Relaxed structures from a DFT study of an adatom of Au on free-standing monolayer MoS2 (2H) under 2% biaxial compression

They can include metastable forms and reference structures, such as a clean host or a free molecule. Learned potentials proposed many of the starting structures, and made any amorphous part.

A slab (AuMo36S72, charge -1), relaxed in r2SCAN+rVV10:
109
Lattice="18.6531 0 0 -9.3265 16.154 0 0 0 19" pbc="T T F"
S 0 1.779 6.888
S 3.105 1.793 6.867
S 6.216 1.793 6.864
S 9.326 1.793 6.862
S 12.437 1.794 6.863
S 15.548 1.793 6.866
S -1.55 4.481 6.875
S 1.551 4.48 6.876
S 4.66 4.488 6.866
S 7.771 4.488 6.862
S 10.883 4.488 6.861
S 13.994 4.489 6.865
S -3.106 7.181 6.872
S 0 7.179 6.874
S 3.107 7.181 6.872
S 6.214 7.182 6.865
S 9.327 7.182 6.863
S 12.439 7.182 6.865
S -4.667 9.878 6.876
S -1.555 9.872 6.875
S 1.555 9.872 6.875
S 4.667 9.878 6.876
S 7.772 9.876 6.866
S 10.882 9.876 6.866
S -6.23 12.572 6.889
S -3.116 12.564 6.877
S 0 12.562 6.872
S 3.116 12.564 6.876
S 6.231 12.572 6.888
S 9.327 12.583 6.885
S -7.788 15.247 6.886
S 7.789 15.247 6.883
S -4.666 15.253 6.868
S -1.555 15.252 6.866
S 1.555 15.252 6.865
S 4.666 15.254 6.866
Mo 3.107 -0.002 8.434
Mo 6.219 -0.001 8.441
Mo 9.327 -0.001 8.441
Mo 12.434 -0.001 8.44
Mo 4.663 2.694 8.441
Mo 7.773 2.692 8.438
Mo 10.881 2.692 8.437
Mo 13.99 2.694 8.439
Mo -3.108 5.384 8.446
Mo 3.108 5.384 8.447
Mo 6.217 5.385 8.441
Mo 9.327 5.384 8.438
Mo 12.436 5.385 8.44
Mo -4.663 8.078 8.447
Mo 4.663 8.078 8.447
Mo 7.771 8.076 8.44
Mo 10.882 8.076 8.44
Mo 9.327 10.773 8.432
Mo -1.555 13.461 8.448
Mo 1.556 13.461 8.447
Mo 6.221 16.152 8.431
Mo 1.557 2.686 8.455
Mo 17.096 2.686 8.454
Mo 0 5.384 8.452
Mo -1.554 8.077 8.451
Mo 1.554 8.077 8.451
Mo -3.109 10.769 8.453
Mo 0 10.769 8.451
Mo 3.109 10.769 8.452
Mo 6.225 10.77 8.454
Mo 12.429 10.77 8.455
Mo -4.667 13.466 8.455
Mo 4.668 13.467 8.454
Mo 7.784 13.469 8.484
Mo 10.87 13.467 8.484
Mo 9.325 16.141 8.484
S 0 1.8 10.045
S 3.116 1.79 10.025
S 6.219 1.795 10.015
S 9.327 1.796 10.016
S 12.435 1.795 10.014
S 15.538 1.789 10.023
S -1.556 4.484 10.026
S 1.556 4.485 10.026
S 4.665 4.486 10.02
S 7.774 4.486 10.016
S 10.88 4.486 10.015
S 13.988 4.485 10.019
S -3.11 7.178 10.024
S 0 7.18 10.029
S 3.111 7.179 10.024
S 6.22 7.179 10.02
S 9.327 7.178 10.014
S 12.433 7.179 10.02
S -4.666 9.871 10.027
S -1.554 9.871 10.029
S 1.555 9.872 10.029
S 4.667 9.872 10.026
S 7.781 9.869 10.024
S 10.873 9.869 10.024
S -6.212 12.561 10.046
S -3.11 12.567 10.027
S 0.001 12.566 10.025
S 3.111 12.567 10.026
S 6.213 12.561 10.045
S -4.664 15.265 10.025
S -1.554 15.259 10.021
S 1.556 15.259 10.02
S 4.665 15.265 10.023
S 9.327 12.57 10.075
S -7.776 15.254 10.073
S 7.778 15.253 10.075
Au 9.295 14.356 12.139

A slab (AuMo36S72, charge -1, net moment 2 μB), relaxed in r2SCAN+rVV10:
109
Lattice="18.6531 0 0 -9.3265 16.154 0 0 0 19" pbc="T T F"
S 0.003 1.789 6.79
S 3.108 1.793 6.785
S 6.222 1.796 6.779
S 9.325 1.794 6.784
S 12.434 1.8 6.784
S 15.545 1.796 6.787
S -1.555 4.492 6.786
S 1.556 4.487 6.788
S 4.666 4.484 6.788
S 7.77 4.485 6.784
S 10.886 4.488 6.778
S 13.988 4.486 6.784
S -3.104 7.181 6.78
S -0.001 7.179 6.786
S 3.108 7.184 6.786
S 6.218 7.179 6.788
S 9.33 7.175 6.788
S 12.435 7.177 6.786
S -4.661 9.869 6.789
S -1.556 9.87 6.786
S 1.56 9.872 6.78
S 4.662 9.871 6.785
S 7.769 9.875 6.783
S 10.884 9.87 6.785
S -6.217 12.569 6.783
S -3.107 12.564 6.788
S 0.003 12.56 6.789
S 3.107 12.562 6.786
S 6.22 12.565 6.776
S 9.325 12.563 6.781
S -7.765 15.26 6.774
S -4.665 15.255 6.784
S -1.556 15.261 6.786
S 1.556 15.257 6.787
S 4.666 15.253 6.788
S 7.769 15.256 6.781
Mo 3.108 0 8.364
Mo 6.215 0.008 8.363
Mo 9.328 0 8.363
Mo 12.435 0.003 8.363
Mo 15.546 0.003 8.363
Mo -1.555 2.695 8.364
Mo 1.557 2.694 8.364
Mo 4.67 2.684 8.363
Mo 7.771 2.692 8.363
Mo 10.88 2.701 8.363
Mo 13.99 2.692 8.363
Mo -3.111 5.392 8.364
Mo 0.002 5.384 8.364
Mo 3.109 5.387 8.364
Mo 6.22 5.386 8.363
Mo 9.333 5.374 8.363
Mo 12.435 5.383 8.364
Mo -4.657 8.068 8.365
Mo -1.555 8.077 8.365
Mo 1.554 8.085 8.364
Mo 4.664 8.077 8.364
Mo 7.772 8.079 8.363
Mo 10.885 8.078 8.364
Mo -6.22 10.774 8.365
Mo -3.107 10.771 8.365
Mo 0.006 10.759 8.365
Mo 3.108 10.769 8.365
Mo 6.217 10.779 8.365
Mo 9.328 10.762 8.36
Mo -7.768 13.476 8.36
Mo -4.662 13.461 8.364
Mo -1.554 13.465 8.364
Mo 1.557 13.464 8.364
Mo 4.669 13.453 8.363
Mo 7.765 13.465 8.359
Mo -9.319 16.139 8.364
S 0.003 1.789 9.938
S 3.108 1.793 9.942
S 6.223 1.796 9.948
S 9.325 1.794 9.942
S 12.434 1.799 9.942
S 15.545 1.796 9.94
S -1.555 4.491 9.942
S 1.556 4.487 9.941
S 4.667 4.484 9.94
S 7.77 4.484 9.943
S 10.886 4.487 9.948
S 13.988 4.485 9.943
S -3.104 7.18 9.949
S -0.001 7.178 9.943
S 3.108 7.184 9.943
S 6.219 7.179 9.94
S 9.33 7.174 9.939
S 12.434 7.176 9.943
S -4.661 9.869 9.941
S -1.556 9.87 9.944
S 1.56 9.872 9.949
S 4.662 9.871 9.944
S 7.77 9.874 9.943
S 10.882 9.87 9.943
S -6.218 12.571 9.945
S -3.107 12.565 9.94
S 0.003 12.561 9.939
S 3.107 12.562 9.943
S 9.324 12.563 9.912
S -4.665 15.255 9.944
S -1.556 15.262 9.941
S 1.556 15.258 9.94
S 4.666 15.254 9.939
S 7.767 15.256 9.945
S 6.221 12.566 9.952
S -7.765 15.259 9.953
Au 9.316 12.574 12.226

A slab (AuMo36S72, charge -1), relaxed in HSE06:
109
Lattice="18.5239 0 0 -9.262 16.0422 0 0 0 19" pbc="T T F"
S 0.001 1.766 6.833
S 3.084 1.78 6.813
S 6.173 1.781 6.809
S 9.262 1.781 6.806
S 12.352 1.782 6.808
S 15.441 1.779 6.812
S -1.54 4.45 6.819
S 1.541 4.449 6.82
S 4.628 4.457 6.811
S 7.717 4.457 6.807
S 10.807 4.457 6.806
S 13.897 4.457 6.81
S -3.086 7.131 6.816
S 0 7.129 6.818
S 3.085 7.131 6.816
S 6.172 7.132 6.81
S 9.262 7.132 6.809
S 12.352 7.133 6.81
S -4.635 9.81 6.82
S -1.545 9.804 6.818
S 1.544 9.804 6.818
S 4.635 9.809 6.819
S 7.719 9.808 6.813
S 10.804 9.808 6.813
S -6.189 12.486 6.834
S -3.095 12.478 6.82
S 0 12.475 6.816
S 3.095 12.478 6.819
S 6.189 12.485 6.833
S 9.262 12.497 6.832
S -7.736 15.141 6.833
S -4.636 15.149 6.814
S -1.545 15.147 6.811
S 1.545 15.147 6.81
S 4.636 15.149 6.811
S 7.737 15.14 6.831
Mo 6.176 0 8.378
Mo 9.262 -0.001 8.377
Mo 12.349 0 8.376
Mo 1.547 2.669 8.391
Mo 4.632 2.674 8.378
Mo 7.719 2.674 8.375
Mo 10.806 2.674 8.374
Mo 13.893 2.674 8.377
Mo 16.978 2.668 8.39
Mo -3.086 5.347 8.382
Mo 0 5.347 8.387
Mo 3.087 5.347 8.383
Mo 6.174 5.347 8.377
Mo 9.262 5.347 8.374
Mo 12.35 5.348 8.377
Mo -4.631 8.022 8.383
Mo -1.544 8.021 8.386
Mo 1.543 8.021 8.386
Mo 4.631 8.022 8.383
Mo 7.718 8.02 8.377
Mo 10.806 8.02 8.378
Mo -3.088 10.695 8.388
Mo 0 10.695 8.386
Mo 3.088 10.695 8.387
Mo 6.181 10.695 8.39
Mo 9.261 10.701 8.373
Mo 12.343 10.695 8.391
Mo -4.634 13.373 8.391
Mo -1.544 13.368 8.383
Mo 1.544 13.368 8.382
Mo 4.634 13.374 8.389
Mo 7.729 13.375 8.423
Mo 10.794 13.374 8.424
Mo -6.179 16.04 8.374
Mo 6.18 16.039 8.371
Mo 9.262 16.03 8.423
S 6.176 1.783 9.944
S 9.263 1.784 9.944
S 12.349 1.783 9.942
S 4.632 4.455 9.948
S 7.72 4.455 9.944
S 10.805 4.455 9.943
S 13.892 4.454 9.947
S 6.177 7.129 9.948
S 9.262 7.128 9.943
S 12.347 7.129 9.948
S -1.544 15.153 9.948
S 1.545 15.153 9.947
S 0 1.791 9.972
S 3.094 1.778 9.954
S 15.431 1.777 9.952
S -1.546 4.454 9.953
S 1.546 4.454 9.954
S -3.089 7.129 9.952
S 0 7.13 9.955
S 3.088 7.129 9.952
S -4.634 9.803 9.954
S -1.544 9.803 9.956
S 1.543 9.804 9.956
S 4.633 9.803 9.953
S 7.726 9.8 9.953
S 10.797 9.801 9.954
S -6.168 12.472 9.973
S -3.088 12.48 9.954
S 0.001 12.479 9.952
S 3.088 12.48 9.953
S 6.167 12.473 9.972
S 9.261 12.488 10.006
S -7.726 15.147 10.004
S 7.727 15.146 10.005
S -4.632 15.159 9.954
S 4.633 15.159 9.952
Au 9.247 14.25 12.194

A slab (AuMo36S72, charge +1), relaxed in HSE06:
109
Lattice="18.5239 0 0 -9.262 16.0422 0 0 0 19" pbc="T T F"
S -0.004 1.786 6.837
S 3.091 1.785 6.838
S 6.175 1.783 6.833
S 9.262 1.784 6.826
S 12.349 1.784 6.826
S 15.436 1.783 6.833
S -1.545 4.457 6.83
S 1.544 4.454 6.833
S 4.632 4.457 6.831
S 7.719 4.456 6.826
S 10.805 4.456 6.825
S 13.892 4.456 6.826
S -3.088 7.13 6.826
S 0 7.129 6.827
S 3.088 7.129 6.827
S 6.175 7.13 6.826
S 9.263 7.13 6.826
S 12.348 7.13 6.826
S -4.631 9.802 6.83
S -1.545 9.804 6.826
S 1.544 9.804 6.825
S 4.632 9.804 6.827
S 7.719 9.802 6.83
S 10.805 9.804 6.833
S -6.174 12.473 6.838
S -3.089 12.479 6.833
S -0.001 12.478 6.827
S 3.088 12.478 6.827
S 6.177 12.479 6.833
S 9.261 12.473 6.838
S -4.627 15.152 6.838
S -1.543 15.152 6.83
S 1.544 15.152 6.826
S 4.629 15.152 6.83
S 7.713 15.152 6.837
S -7.718 15.151 6.861
Mo 3.109 0.012 8.415
Mo 6.181 0 8.405
Mo 9.264 0.002 8.396
Mo 12.347 0.002 8.396
Mo 15.43 0 8.404
Mo 18.503 0.012 8.413
Mo -1.547 2.68 8.404
Mo 1.543 2.675 8.407
Mo 4.634 2.68 8.405
Mo 7.721 2.675 8.398
Mo 10.806 2.675 8.395
Mo 13.891 2.675 8.398
Mo -3.09 5.349 8.396
Mo -0.001 5.349 8.399
Mo 3.089 5.349 8.399
Mo 6.177 5.349 8.397
Mo 9.263 5.347 8.395
Mo 12.348 5.347 8.395
Mo -4.631 8.019 8.396
Mo -1.544 8.021 8.395
Mo 1.544 8.021 8.395
Mo 4.631 8.021 8.396
Mo 7.718 8.019 8.397
Mo 10.806 8.019 8.398
Mo -6.171 10.689 8.405
Mo -3.087 10.693 8.399
Mo 0 10.695 8.395
Mo 3.087 10.695 8.395
Mo 6.174 10.693 8.399
Mo 9.259 10.689 8.405
Mo 10.806 13.344 8.415
Mo -4.63 13.368 8.407
Mo -1.542 13.369 8.399
Mo 1.544 13.369 8.395
Mo 4.629 13.369 8.399
Mo 7.717 13.368 8.407
S -7.719 15.151 9.921
S -0.009 1.799 9.976
S 3.096 1.799 9.976
S 6.183 1.787 9.971
S 9.265 1.784 9.966
S 12.346 1.784 9.965
S 15.428 1.787 9.97
S -1.548 4.466 9.969
S 1.543 4.464 9.97
S 4.635 4.466 9.969
S 7.721 4.458 9.966
S 10.806 4.456 9.964
S 13.89 4.458 9.965
S -3.087 7.13 9.965
S 0 7.133 9.965
S 3.087 7.133 9.965
S 6.175 7.13 9.965
S 9.262 7.127 9.966
S 12.35 7.127 9.965
S -4.625 9.795 9.969
S -1.541 9.802 9.965
S 1.544 9.804 9.963
S 4.629 9.802 9.965
S 7.712 9.795 9.969
S 10.806 9.794 9.971
S -6.164 12.461 9.976
S -3.08 12.473 9.97
S 0.002 12.476 9.965
S 3.085 12.476 9.965
S 6.168 12.474 9.97
S 9.252 12.462 9.976
S -4.611 15.15 9.976
S -1.533 15.15 9.969
S 1.544 15.151 9.965
S 4.621 15.15 9.969
S 7.699 15.151 9.976
Au -7.723 15.154 12.175

A slab (AuMo36S72, net moment 1 μB), relaxed in HSE06:
109
Lattice="18.5239 0 0 -9.262 16.0422 0 0 0 19" pbc="T T F"
S 0 1.779 6.843
S 3.087 1.782 6.837
S 6.174 1.782 6.834
S 9.262 1.782 6.833
S 12.35 1.782 6.834
S 15.438 1.782 6.837
S -1.543 4.454 6.839
S 1.543 4.454 6.839
S 4.63 4.457 6.835
S 7.718 4.456 6.833
S 10.806 4.457 6.833
S 13.894 4.457 6.835
S -3.087 7.131 6.838
S 0 7.13 6.838
S 3.087 7.13 6.837
S 6.174 7.131 6.835
S 9.262 7.13 6.835
S 12.35 7.131 6.836
S -4.633 9.806 6.84
S -1.544 9.804 6.839
S 1.544 9.804 6.838
S 4.632 9.805 6.839
S 7.719 9.805 6.837
S 10.805 9.805 6.838
S -6.178 12.479 6.844
S -3.09 12.478 6.84
S 0 12.477 6.837
S 3.089 12.478 6.839
S 6.178 12.479 6.843
S 9.262 12.481 6.844
S -7.721 15.149 6.844
S -1.544 15.15 6.835
S 1.544 15.15 6.835
S 7.721 15.15 6.844
S -4.632 15.151 6.837
S 4.632 15.151 6.837
Mo 3.09 0.002 8.404
Mo 6.176 0 8.404
Mo 9.262 0 8.403
Mo 12.348 0 8.404
Mo 15.434 0.002 8.404
Mo -1.544 2.673 8.409
Mo 1.545 2.673 8.409
Mo 4.632 2.675 8.404
Mo 7.719 2.674 8.402
Mo 10.806 2.674 8.402
Mo 13.892 2.675 8.404
Mo -3.087 5.348 8.406
Mo 0 5.347 8.407
Mo 3.088 5.347 8.405
Mo 6.175 5.347 8.403
Mo 9.262 5.347 8.402
Mo 12.349 5.348 8.403
Mo -4.631 8.021 8.406
Mo -1.544 8.021 8.407
Mo 1.544 8.021 8.406
Mo 4.631 8.021 8.405
Mo 7.718 8.02 8.404
Mo 10.806 8.02 8.404
Mo -6.177 10.695 8.41
Mo -3.088 10.695 8.408
Mo 0 10.695 8.407
Mo 3.088 10.695 8.407
Mo 6.176 10.695 8.409
Mo 9.262 10.692 8.404
Mo -7.72 13.37 8.417
Mo -4.632 13.37 8.409
Mo -1.544 13.369 8.406
Mo 1.544 13.369 8.405
Mo 4.632 13.37 8.409
Mo 7.72 13.37 8.417
Mo -9.262 16.04 8.417
S 0 1.787 9.981
S 3.092 1.785 9.975
S 6.177 1.784 9.971
S 9.262 1.783 9.971
S 12.348 1.784 9.971
S 15.433 1.785 9.975
S -1.544 4.457 9.975
S 1.545 4.457 9.975
S 4.633 4.457 9.972
S 7.719 4.456 9.97
S 10.805 4.456 9.971
S 13.892 4.457 9.973
S -3.088 7.13 9.975
S 0 7.13 9.975
S 3.088 7.13 9.974
S 6.175 7.128 9.973
S 9.262 7.128 9.971
S 12.349 7.129 9.973
S -4.631 9.803 9.976
S -1.543 9.804 9.976
S 1.544 9.804 9.975
S 4.631 9.802 9.975
S 7.718 9.799 9.975
S 10.805 9.799 9.976
S -6.171 12.476 9.982
S -3.086 12.478 9.976
S 0 12.478 9.974
S 3.086 12.478 9.975
S 6.171 12.475 9.981
S 9.261 12.483 9.988
S -7.721 15.149 9.987
S 7.722 15.149 9.988
S -4.628 15.154 9.976
S -1.543 15.152 9.973
S 1.543 15.152 9.973
S 4.628 15.153 9.975
Au 9.248 14.224 12.167

A slab (AuMo36S72, net moment 1 μB), relaxed in HSE06:
109
Lattice="18.5239 0 0 -9.262 16.0422 0 0 0 19" pbc="T T F"
S 0 1.779 6.748
S 3.086 1.782 6.742
S 6.174 1.782 6.737
S 9.263 1.782 6.738
S 12.351 1.781 6.742
S 15.437 1.779 6.748
S -1.544 4.452 6.743
S 1.543 4.454 6.74
S 4.63 4.455 6.737
S 7.718 4.456 6.736
S 10.806 4.455 6.737
S 13.894 4.454 6.74
S -3.087 7.128 6.738
S 0 7.128 6.738
S 3.087 7.13 6.737
S 6.175 7.13 6.737
S 9.262 7.13 6.737
S 12.349 7.13 6.737
S -4.632 9.804 6.738
S -1.544 9.803 6.737
S 1.545 9.804 6.738
S 4.632 9.805 6.739
S 7.718 9.805 6.741
S 10.805 9.805 6.74
S -6.178 12.479 6.743
S -3.088 12.478 6.738
S 0.001 12.478 6.738
S 3.091 12.479 6.743
S 6.177 12.479 6.747
S 9.26 12.479 6.747
S -7.721 15.152 6.748
S -4.633 15.151 6.74
S -1.544 15.151 6.738
S 1.545 15.151 6.74
S 4.634 15.152 6.748
S 7.718 15.151 6.751
Mo 0.001 0 8.32
Mo 3.089 0.001 8.312
Mo 6.175 0 8.307
Mo 9.262 0 8.307
Mo 12.347 0.001 8.312
Mo 15.436 0 8.32
Mo -1.544 2.673 8.316
Mo 1.546 2.675 8.312
Mo 4.632 2.674 8.307
Mo 7.718 2.673 8.305
Mo 10.805 2.674 8.307
Mo 13.891 2.675 8.312
Mo -3.088 5.347 8.309
Mo 0 5.347 8.309
Mo 3.088 5.347 8.306
Mo 6.175 5.347 8.304
Mo 9.262 5.347 8.305
Mo 12.349 5.347 8.306
Mo -4.631 8.021 8.306
Mo -1.544 8.021 8.305
Mo 1.544 8.021 8.305
Mo 4.631 8.02 8.306
Mo 7.718 8.02 8.306
Mo 10.806 8.02 8.306
Mo -6.175 10.694 8.308
Mo -3.087 10.695 8.306
Mo 0 10.695 8.306
Mo 3.087 10.695 8.308
Mo 6.174 10.692 8.311
Mo 9.262 10.692 8.311
Mo -7.719 13.369 8.316
Mo -4.631 13.368 8.309
Mo -1.544 13.368 8.306
Mo 1.544 13.369 8.309
Mo 4.632 13.369 8.316
Mo 7.718 13.367 8.319
S 0.004 1.789 9.887
S 3.091 1.784 9.879
S 6.176 1.783 9.875
S 9.261 1.783 9.875
S 12.346 1.784 9.879
S 15.433 1.789 9.887
S -1.544 4.459 9.88
S 1.546 4.459 9.878
S 4.632 4.457 9.874
S 7.718 4.456 9.873
S 10.804 4.457 9.875
S 13.891 4.459 9.878
S -3.087 7.131 9.875
S 0 7.131 9.875
S 3.087 7.13 9.874
S 6.175 7.128 9.874
S 9.262 7.128 9.874
S 12.349 7.13 9.874
S -4.63 9.803 9.875
S -1.544 9.803 9.874
S 1.543 9.803 9.875
S 4.63 9.8 9.877
S 7.718 9.799 9.878
S 10.807 9.8 9.877
S -6.172 12.475 9.879
S -3.086 12.476 9.875
S -0.001 12.476 9.875
S 3.085 12.475 9.88
S 6.171 12.47 9.886
S 9.265 12.47 9.886
S 7.718 15.149 9.879
S -7.711 15.151 9.887
S -4.628 15.151 9.878
S -1.544 15.151 9.875
S 1.54 15.151 9.878
S 4.624 15.151 9.887
Au 7.717 15.154 12.264

A slab (AuMo36S72, charge -1), relaxed in HSE06:
109
Lattice="18.5239 0 0 -9.262 16.0422 0 0 0 19" pbc="T T F"
S 0.018 1.756 6.837
S 3.07 1.756 6.838
S 6.169 1.764 6.817
S 9.26 1.763 6.813
S 12.351 1.762 6.813
S 15.442 1.764 6.817
S -1.539 4.436 6.817
S 1.544 4.423 6.838
S 4.626 4.436 6.817
S 7.716 4.439 6.811
S 10.805 4.438 6.808
S 13.895 4.439 6.811
S -3.083 7.115 6.813
S 0.003 7.106 6.824
S 3.084 7.106 6.823
S 6.17 7.115 6.813
S 9.26 7.115 6.808
S 12.351 7.115 6.809
S -4.629 9.791 6.813
S -1.542 9.789 6.819
S 1.544 9.786 6.822
S 4.629 9.788 6.819
S 7.716 9.791 6.814
S 10.806 9.791 6.812
S -6.176 12.467 6.817
S -3.092 12.468 6.824
S -0.001 12.462 6.821
S 3.088 12.462 6.822
S 6.179 12.468 6.824
S 9.263 12.467 6.818
S -4.646 15.143 6.839
S -1.552 15.136 6.824
S 1.544 15.133 6.819
S 4.639 15.135 6.823
S 7.733 15.143 6.839
S -7.718 15.154 6.837
Mo 1.543 2.644 8.428
Mo 4.627 2.655 8.378
Mo 7.718 2.657 8.38
Mo 10.806 2.657 8.379
Mo 13.892 2.657 8.38
Mo 16.985 2.655 8.377
Mo -0.003 5.326 8.395
Mo 3.09 5.326 8.395
Mo 6.175 5.332 8.38
Mo 9.262 5.332 8.376
Mo 12.349 5.331 8.376
Mo 15.437 5.332 8.38
Mo -1.543 8.005 8.385
Mo 1.544 8.004 8.391
Mo 4.63 8.005 8.386
Mo 7.718 8.005 8.379
Mo 10.805 8.005 8.376
Mo 13.894 8.005 8.379
Mo -3.087 10.679 8.386
Mo 0 10.679 8.389
Mo 3.087 10.679 8.389
Mo 6.174 10.68 8.386
Mo 9.262 10.678 8.381
Mo 12.349 10.678 8.381
Mo -4.638 13.353 8.395
Mo -1.544 13.353 8.391
Mo 1.543 13.352 8.389
Mo 4.632 13.353 8.391
Mo 7.724 13.353 8.395
Mo 10.806 13.358 8.378
Mo -9.25 16.032 8.429
Mo -6.186 16.032 8.429
Mo -3.091 16.032 8.395
Mo -0.001 16.026 8.386
Mo 3.088 16.026 8.385
Mo 6.177 16.031 8.395
S 7.72 4.441 9.945
S 10.806 4.442 9.945
S 13.891 4.441 9.945
S 9.263 7.113 9.946
S 12.348 7.113 9.945
S 10.806 9.785 9.946
S 0.008 1.762 10.011
S 3.079 1.762 10.011
S 6.174 1.775 9.958
S 9.262 1.769 9.95
S 12.349 1.769 9.95
S 15.437 1.775 9.957
S -1.551 4.435 9.957
S 1.543 4.449 9.978
S 4.638 4.435 9.958
S -3.089 7.112 9.95
S -0.002 7.112 9.957
S 3.089 7.112 9.958
S 6.176 7.112 9.951
S -4.633 9.786 9.951
S -1.545 9.786 9.955
S 1.543 9.788 9.958
S 4.632 9.787 9.955
S 7.72 9.786 9.951
S -6.182 12.457 9.958
S -3.09 12.46 9.957
S 0 12.461 9.959
S 3.087 12.461 9.958
S 6.177 12.46 9.958
S 9.269 12.457 9.958
S -7.718 15.144 10.012
S -4.623 15.131 9.978
S -1.544 15.138 9.957
S 1.544 15.137 9.954
S 4.631 15.138 9.958
S 7.711 15.131 9.978
Au 1.546 0.871 12.192

A slab (AuMo36S72, charge +1), relaxed in rev-vdW-DF2:
109
Lattice="18.6397 0 0 -9.3199 16.1425 0 0 0 19" pbc="T T F"
S 0.003 1.799 6.829
S 3.107 1.794 6.827
S 6.213 1.795 6.82
S 9.32 1.794 6.82
S 12.426 1.794 6.827
S 15.53 1.8 6.828
S -1.553 4.483 6.827
S 1.555 4.485 6.824
S 4.661 4.484 6.82
S 7.767 4.484 6.818
S 10.872 4.484 6.82
S 13.978 4.485 6.825
S -3.107 7.174 6.822
S 0 7.174 6.822
S 3.107 7.174 6.82
S 6.214 7.174 6.82
S 9.319 7.174 6.82
S 12.426 7.174 6.82
S -4.661 9.865 6.822
S -1.553 9.865 6.821
S 1.554 9.865 6.822
S 4.659 9.863 6.824
S 7.767 9.864 6.827
S 10.874 9.863 6.824
S 6.21 12.549 6.828
S 9.323 12.549 6.828
S -6.214 12.556 6.827
S -3.107 12.556 6.822
S 0.001 12.556 6.822
S 3.107 12.556 6.827
S -7.76 15.246 6.828
S -4.658 15.246 6.824
S -1.553 15.246 6.82
S 1.551 15.246 6.825
S 4.653 15.246 6.828
S 7.767 15.246 6.846
Mo 0.023 0.013 8.425
Mo 3.114 0 8.419
Mo 6.216 0.002 8.412
Mo 9.317 0.002 8.412
Mo 12.419 0 8.419
Mo 15.511 0.013 8.424
Mo -1.554 2.692 8.421
Mo 1.557 2.697 8.419
Mo 4.663 2.692 8.413
Mo 7.767 2.691 8.409
Mo 10.87 2.692 8.413
Mo 13.976 2.697 8.419
Mo -3.108 5.382 8.415
Mo 0.001 5.382 8.415
Mo 3.11 5.382 8.412
Mo 6.214 5.38 8.409
Mo 9.319 5.38 8.41
Mo 12.423 5.382 8.412
Mo -4.661 8.071 8.412
Mo -1.553 8.071 8.411
Mo 1.554 8.071 8.412
Mo 4.66 8.068 8.412
Mo 7.766 8.068 8.413
Mo 10.873 8.068 8.412
Mo -6.213 10.76 8.415
Mo -3.107 10.762 8.411
Mo 0 10.762 8.411
Mo 3.106 10.76 8.415
Mo 6.209 10.755 8.419
Mo 9.324 10.755 8.419
Mo 7.767 13.426 8.424
Mo -7.765 13.451 8.421
Mo -4.658 13.453 8.415
Mo -1.553 13.453 8.412
Mo 1.552 13.453 8.415
Mo 4.659 13.451 8.421
S 7.767 15.246 9.93
S 0.009 1.81 10.009
S 3.115 1.798 10.006
S 6.216 1.795 10.002
S 9.316 1.795 10.002
S 12.418 1.798 10.007
S 15.524 1.809 10.009
S -1.553 4.491 10.007
S 1.558 4.494 10.005
S 4.663 4.486 10.001
S 7.766 4.484 10
S 10.87 4.486 10.002
S 13.975 4.493 10.005
S -3.107 7.177 10.002
S 0 7.177 10.002
S 3.107 7.174 10.002
S 6.213 7.171 10.002
S 9.32 7.171 10.002
S 12.426 7.174 10.002
S -4.658 9.863 10.002
S -1.553 9.865 10.001
S 1.551 9.863 10.002
S 4.654 9.856 10.005
S 7.767 9.855 10.006
S 10.879 9.856 10.005
S 6.204 12.539 10.009
S 9.329 12.539 10.009
S -6.207 12.552 10.007
S -3.104 12.554 10.002
S -0.002 12.554 10.003
S 3.101 12.552 10.007
S -7.748 15.245 10.009
S -4.649 15.245 10.005
S -1.553 15.246 10.002
S 1.543 15.245 10.005
S 4.642 15.246 10.009
Au 7.766 15.244 12.182
